Relaxed structures from a DFT study of W(NtBu)2(NMe2)2 adsorbed on amorphous SiO2 with 4.1 OH per nm²

They can include metastable forms and reference structures, such as a clean host or a free molecule. Learned potentials proposed many of the starting structures, and made any amorphous part.

A slab (H24O120Si58), relaxed in r2SCAN+rVV10 with the first 68 atoms held:
202
Lattice="16.9037 0 0 -0.0083 17.1644 0 0 0 28" pbc="T T F"
H 10.616 1.342 5
H 2.16 9.924 5
H 2.668 0.668 5.221
H 15.612 7.37 5.189
H 7.798 8.538 5.236
H 11.116 9.251 5.221
H 7.156 15.953 5.189
H 16.245 17.12 5.236
O 8.445 7.943 5.618
O 16.893 16.526 5.618
O 2.127 1.013 5.933
O 10.575 9.595 5.933
O 16.772 5.327 6.092
O 8.316 13.909 6.092
H 2.018 3.974 6.212
H 10.465 12.556 6.212
Si 10.798 1.415 6.449
Si 15.903 6.655 6.436
Si 2.342 9.997 6.449
Si 7.447 15.237 6.436
O 12.301 2.023 6.744
Si 9.534 8.569 6.654
O 3.845 10.605 6.744
Si 1.078 17.151 6.654
H 5.013 0.811 6.884
H 13.46 9.393 6.884
Si 1.007 4.649 7.027
Si 9.455 13.231 7.027
O 9.667 2.399 7.086
O 14.518 6.223 7.147
O 2.218 8.501 7.092
O 1.211 10.981 7.086
O 6.062 14.805 7.147
O 10.665 17.083 7.092
O 10.306 7.273 7.21
O 1.85 15.855 7.21
O 16.693 7.598 7.481
O 8.237 16.18 7.481
O 14.925 2.126 7.704
O 6.469 10.708 7.704
O 0.374 0.865 7.784
O 1.732 5.891 7.81
O 8.822 9.447 7.784
O 10.179 14.474 7.81
O 10.386 4.781 7.875
O 1.93 13.363 7.875
Si 13.327 1.973 8
O 0.263 3.551 7.951
Si 1.32 7.47 7.968
Si 4.871 10.555 8
O 8.71 12.133 7.951
Si 9.767 16.052 7.968
Si 16.445 2.143 8.301
Si 9.608 3.451 8.312
Si 10.825 6.255 8.346
Si 7.989 10.725 8.301
Si 1.152 12.034 8.312
Si 2.369 14.837 8.346
O 13.062 0.506 8.647
O 4.606 9.089 8.647
O 8.096 3.811 8.835
O 16.543 12.393 8.835
O 12.956 3.131 9.101
O 4.5 11.713 9.101
O 10.351 2.717 9.562
O 1.894 11.3 9.562
O 10.039 6.651 9.685
O 1.583 15.233 9.685
Si 5.178 0.865 8.329
Si 13.625 9.447 8.329
O 6.315 1.986 8.454
O 14.762 10.569 8.454
O 12.416 6.215 8.66
Si 14.006 6.524 8.67
O 3.959 14.797 8.66
Si 5.55 15.106 8.67
O 14.195 8.088 8.988
O 5.739 16.67 8.988
O 3.832 1.235 9.157
O 12.279 9.817 9.157
O 1.255 7.872 9.536
O 9.703 16.454 9.536
Si 7.003 2.893 9.568
Si 15.45 11.475 9.568
O 14.9 5.772 9.809
O 6.444 14.354 9.809
O 16.493 1.977 9.902
O 8.037 10.559 9.902
Si 13.202 0.098 10.215
Si 4.746 8.68 10.215
O 5.819 3.754 10.272
O 14.266 12.337 10.273
O 2.111 2.527 10.548
O 6.162 7.989 10.502
O 10.559 11.11 10.548
O 14.609 16.57 10.502
O 7.909 1.985 10.574
O 16.355 10.568 10.575
Si 3.268 1.397 10.669
Si 13.173 3.003 10.705
O 3.531 7.757 10.714
Si 11.715 9.98 10.669
Si 4.717 11.585 10.704
O 11.979 16.339 10.714
O 0.157 4.373 10.775
O 8.604 12.956 10.775
Si 9.466 2.362 10.91
Si 0.564 2.796 10.913
Si 1.009 10.944 10.91
Si 9.012 11.378 10.912
O 14.652 3.513 11.034
Si 15.523 4.871 11.011
Si 1.962 8.1 10.966
O 6.196 12.095 11.034
Si 7.067 13.453 11.011
Si 10.41 16.682 10.966
O 13.122 1.446 11.104
Si 10.059 7.345 11.142
O 4.665 10.029 11.104
Si 1.602 15.928 11.142
O 11.177 8.538 11.218
O 2.721 17.12 11.217
O 8.627 8.028 11.375
O 0.171 16.611 11.374
O 10.194 1.049 11.49
O 1.738 9.632 11.489
O 4.44 2.003 11.65
Si 5.187 3.454 11.739
O 12.18 3.77 11.725
O 12.887 10.585 11.651
Si 13.634 12.037 11.74
O 3.724 12.353 11.725
O 9.374 3.671 11.847
Si 7.095 7.862 11.814
O 0.918 12.253 11.847
Si 15.543 16.444 11.814
O 1.427 7.173 12.17
O 9.875 15.755 12.17
O 4.139 4.547 12.342
O 10.219 6.185 12.268
O 12.587 13.129 12.343
O 1.762 14.768 12.268
O 0.376 2.226 12.404
O 6.79 6.373 12.365
O 8.825 10.808 12.404
O 15.239 14.954 12.364
O 15.419 5.436 12.523
O 6.962 14.019 12.523
O 6.486 3.632 12.712
O 14.934 12.214 12.712
O 15.271 0.487 12.886
O 6.816 9.07 12.886
Si 9.684 4.809 12.956
Si 1.228 13.392 12.956
Si 12.21 3.674 13.377
Si 6.842 5.094 13.366
Si 3.755 12.257 13.377
Si 15.29 13.676 13.366
H 13.039 1.598 13.481
Si 16.179 1.733 13.471
H 4.576 10.177 13.471
Si 7.724 10.316 13.471
Si 1.926 7.25 13.73
Si 10.373 15.831 13.73
O 15.248 3.004 13.806
Si 4.104 5.239 13.832
O 3.47 6.709 13.758
O 6.794 11.588 13.806
Si 12.552 13.822 13.833
O 11.918 15.291 13.758
O 12.318 2.119 13.854
O 10.812 4.23 13.937
Si 14.948 4.619 13.875
O 13.336 4.657 13.949
O 8.365 5.039 13.882
O 3.861 10.701 13.853
O 2.356 12.814 13.937
O 4.88 13.239 13.949
Si 6.492 13.201 13.875
O 16.813 13.62 13.883
H 10.872 0.847 14.131
H 2.417 9.43 14.133
O 10.264 0.13 14.367
O 5.627 5.329 14.422
O 1.809 8.712 14.367
O 14.075 13.912 14.422
O 1.039 6.224 14.63
O 9.486 14.806 14.63
O 0.128 1.237 14.754
O 3.124 4.394 14.827
O 8.577 9.82 14.754
O 11.572 12.977 14.828
H 3.195 3.44 14.902
H 1.543 5.449 14.927
H 11.645 12.023 14.905
H 9.99 14.031 14.926
H 16.372 5.807 15.07
H 7.916 14.389 15.07
O 15.545 5.299 15.186
O 7.088 13.883 15.186
H 16.569 0.93 15.535
H 8.116 9.514 15.536

The free adsorbate (C12H30N4W), relaxed in r2SCAN+rVV10:
47
C12H30N4W
W -0.553 0.03 -0.524
C 3.054 1.556 -1.067
C 1.931 1.947 -0.098
C 1.643 3.449 -0.212
C 2.339 1.604 1.337
N 0.743 1.228 -0.461
H 2.768 1.793 -2.093
H 3.247 0.484 -1.003
H 3.974 2.094 -0.829
H 0.833 3.729 0.464
H 2.529 4.032 0.045
H 1.344 3.7 -1.231
H 2.532 0.534 1.426
H 1.536 1.867 2.028
H 3.242 2.148 1.625
C -0.125 -1.122 3.113
C -0.202 -2.013 1.869
C 1.154 -2.678 1.614
C -1.28 -3.086 2.065
N -0.558 -1.213 0.73
H 0.64 -0.357 2.98
H -1.082 -0.626 3.282
H 0.122 -1.716 3.997
H 1.108 -3.297 0.716
H 1.923 -1.918 1.466
H 1.442 -3.308 2.458
H -2.251 -2.62 2.237
H -1.041 -3.72 2.922
H -1.353 -3.716 1.177
C -3.481 0.432 0.093
N -2.246 1.017 -0.391
C -2.419 2.409 -0.76
H -4.258 0.449 -0.683
H -3.323 -0.602 0.397
H -3.866 0.993 0.957
H -3.146 2.514 -1.577
H -1.473 2.84 -1.082
H -2.797 2.993 0.091
C 0.131 -0.282 -3.443
N -0.379 -0.912 -2.24
C -0.734 -2.299 -2.471
H 0.423 0.748 -3.242
H -0.626 -0.278 -4.238
H 1.009 -0.822 -3.824
H -1.077 -2.763 -1.549
H 0.131 -2.863 -2.848
H -1.533 -2.383 -3.221
